Relaxed structures: ZnIn4P4S

In ZnIn4P4S, every P atom was replaced by As or Sb. Each began in the structure of ZnIn4P4S, and the atoms and the lattice relaxed within its symmetry.

ZnIn4P4S (R3m), relaxed in HSE12s (our DFT code):
{"group": "R3m", "cell": {"a": 4.125, "c": 50.195}, "sites": [["In", "3a", 0, 0, 0.2019], ["In", "3a", 0, 0, 0.399], ["In", "3a", 0, 0, 0.6034], ["In", "3a", 0, 0, 0.8003], ["P", "3a", 0, 0, 0.1507], ["P", "3a", 0, 0, 0.5522], ["P", "3a", 0, 0, 0.7491], ["P", "3a", 0, 0, 0.9536], ["S", "3a", 0, 0, 0.3492], ["Zn", "3a", 0, 0, 0.0002]]}

ZnIn4P4S (R3m), relaxed in rev-vdW-DF2 (CP2K):
{"group": "R3m", "cell": {"a": 4.165, "c": 50.61}, "sites": [["In", "3a", 0, 0, 0.1999], ["In", "3a", 0, 0, 0.3962], ["In", "3a", 0, 0, 0.6014], ["In", "3a", 0, 0, 0.7981], ["P", "3a", 0, 0, 0.0457], ["P", "3a", 0, 0, 0.2512], ["P", "3a", 0, 0, 0.4476], ["P", "3a", 0, 0, 0.8494], ["S", "3a", 0, 0, 0.6515], ["Zn", "3a", 0, 0, 0.9994]]}

ZnIn4As4S (R3m), relaxed in r2SCAN (our DFT code):
{"group": "R3m", "cell": {"a": 4.25, "c": 51.6}, "sites": [["As", "3a", 0, 0, 0.0451], ["As", "3a", 0, 0, 0.2519], ["As", "3a", 0, 0, 0.4472], ["As", "3a", 0, 0, 0.8496], ["In", "3a", 0, 0, 0.2004], ["In", "3a", 0, 0, 0.3958], ["In", "3a", 0, 0, 0.6025], ["In", "3a", 0, 0, 0.7981], ["S", "3a", 0, 0, 0.6513], ["Zn", "3a", 0, 0, 0.9985]]}

ZnIn4As4S (R3m), relaxed in HSE12s (our DFT code):
{"group": "R3m", "cell": {"a": 4.25, "c": 51.607}, "sites": [["As", "3a", 0, 0, 0.1504], ["As", "3a", 0, 0, 0.5526], ["As", "3a", 0, 0, 0.7482], ["As", "3a", 0, 0, 0.9545], ["In", "3a", 0, 0, 0.2018], ["In", "3a", 0, 0, 0.3977], ["In", "3a", 0, 0, 0.604], ["In", "3a", 0, 0, 0.7996], ["S", "3a", 0, 0, 0.3491], ["Zn", "3a", 0, 0, 0.0015]]}

ZnIn4As4S (R3m), relaxed in rev-vdW-DF2 (CP2K):
{"group": "R3m", "cell": {"a": 4.302, "c": 52.23}, "sites": [["As", "3a", 0, 0, 0.1503], ["As", "3a", 0, 0, 0.5528], ["As", "3a", 0, 0, 0.7479], ["As", "3a", 0, 0, 0.9552], ["In", "3a", 0, 0, 0.2018], ["In", "3a", 0, 0, 0.3973], ["In", "3a", 0, 0, 0.6043], ["In", "3a", 0, 0, 0.7993], ["S", "3a", 0, 0, 0.3485], ["Zn", "3a", 0, 0, 0.002]]}

ZnIn4Sb4S (R3m), unstable to distortion according to a learned potential, relaxed in HSE12s (our DFT code):
{"group": "R3m", "cell": {"a": 4.532, "c": 54.506}, "sites": [["In", "3a", 0, 0, 0.2018], ["In", "3a", 0, 0, 0.3953], ["In", "3a", 0, 0, 0.6051], ["In", "3a", 0, 0, 0.7984], ["S", "3a", 0, 0, 0.3494], ["Sb", "3a", 0, 0, 0.1498], ["Sb", "3a", 0, 0, 0.5531], ["Sb", "3a", 0, 0, 0.7465], ["Sb", "3a", 0, 0, 0.9561], ["Zn", "3a", 0, 0, 0.0039]]}

ZnIn4Sb4S (R3m), unstable to distortion according to a learned potential, relaxed in HSE06 (our DFT code):
{"group": "R3m", "cell": {"a": 4.536, "c": 54.539}, "sites": [["In", "3a", 0, 0, 0.2016], ["In", "3a", 0, 0, 0.3949], ["In", "3a", 0, 0, 0.6047], ["In", "3a", 0, 0, 0.7982], ["S", "3a", 0, 0, 0.6507], ["Sb", "3a", 0, 0, 0.0438], ["Sb", "3a", 0, 0, 0.2535], ["Sb", "3a", 0, 0, 0.4468], ["Sb", "3a", 0, 0, 0.8501], ["Zn", "3a", 0, 0, 0.9962]]}

ZnIn4Sb4S (R3m), unstable to distortion according to a learned potential, relaxed in rev-vdW-DF2 (CP2K):
{"group": "R3m", "cell": {"a": 4.593, "c": 55.162}, "sites": [["In", "3a", 0, 0, 0.2022], ["In", "3a", 0, 0, 0.3944], ["In", "3a", 0, 0, 0.6053], ["In", "3a", 0, 0, 0.7983], ["S", "3a", 0, 0, 0.6514], ["Sb", "3a", 0, 0, 0.0429], ["Sb", "3a", 0, 0, 0.2541], ["Sb", "3a", 0, 0, 0.4466], ["Sb", "3a", 0, 0, 0.8504], ["Zn", "3a", 0, 0, 0.9949]]}

ZnIn4As4S (R3m), held on the lattice of ZnIn4P4S, relaxed in r2SCAN (our DFT code):
{"group": "R3m", "cell": {"a": 4.128, "c": 50.211}, "sites": [["As", "3a", 0, 0, 0.1505], ["As", "3a", 0, 0, 0.553], ["As", "3a", 0, 0, 0.748], ["As", "3a", 0, 0, 0.9553], ["In", "3a", 0, 0, 0.2019], ["In", "3a", 0, 0, 0.3971], ["In", "3a", 0, 0, 0.6043], ["In", "3a", 0, 0, 0.7993], ["S", "3a", 0, 0, 0.348], ["Zn", "3a", 0, 0, 0.0022]]}

ZnIn4As4S (R3m), held on the lattice of ZnIn4P4S, relaxed in PBEsol (our DFT code):
{"group": "R3m", "cell": {"a": 4.107, "c": 49.947}, "sites": [["As", "3a", 0, 0, 0.1505], ["As", "3a", 0, 0, 0.5531], ["As", "3a", 0, 0, 0.7478], ["As", "3a", 0, 0, 0.9556], ["In", "3a", 0, 0, 0.2019], ["In", "3a", 0, 0, 0.3968], ["In", "3a", 0, 0, 0.6044], ["In", "3a", 0, 0, 0.7992], ["S", "3a", 0, 0, 0.3476], ["Zn", "3a", 0, 0, 0.0026]]}

ZnIn4As4S (R3m), held on the lattice of ZnIn4P4S, relaxed in HSE12s (our DFT code):
{"group": "R3m", "cell": {"a": 4.125, "c": 50.195}, "sites": [["As", "3a", 0, 0, 0.045], ["As", "3a", 0, 0, 0.2519], ["As", "3a", 0, 0, 0.4472], ["As", "3a", 0, 0, 0.8496], ["In", "3a", 0, 0, 0.2006], ["In", "3a", 0, 0, 0.3959], ["In", "3a", 0, 0, 0.6027], ["In", "3a", 0, 0, 0.7982], ["S", "3a", 0, 0, 0.6516], ["Zn", "3a", 0, 0, 0.9978]]}

ZnIn4As4S (R3m), held on the lattice of ZnIn4P4S, relaxed in HSE06 (our DFT code):
{"group": "R3m", "cell": {"a": 4.13, "c": 50.245}, "sites": [["As", "3a", 0, 0, 0.1504], ["As", "3a", 0, 0, 0.5528], ["As", "3a", 0, 0, 0.7481], ["As", "3a", 0, 0, 0.9551], ["In", "3a", 0, 0, 0.2018], ["In", "3a", 0, 0, 0.3973], ["In", "3a", 0, 0, 0.6041], ["In", "3a", 0, 0, 0.7994], ["S", "3a", 0, 0, 0.3483], ["Zn", "3a", 0, 0, 0.0022]]}

ZnIn4As4S (R3m), held on the lattice of ZnIn4P4S, relaxed in rev-vdW-DF2 (CP2K):
{"group": "R3m", "cell": {"a": 4.165, "c": 50.61}, "sites": [["As", "3a", 0, 0, 0.1504], ["As", "3a", 0, 0, 0.5531], ["As", "3a", 0, 0, 0.7477], ["As", "3a", 0, 0, 0.9557], ["In", "3a", 0, 0, 0.2018], ["In", "3a", 0, 0, 0.3968], ["In", "3a", 0, 0, 0.6045], ["In", "3a", 0, 0, 0.7992], ["S", "3a", 0, 0, 0.3476], ["Zn", "3a", 0, 0, 0.0027]]}
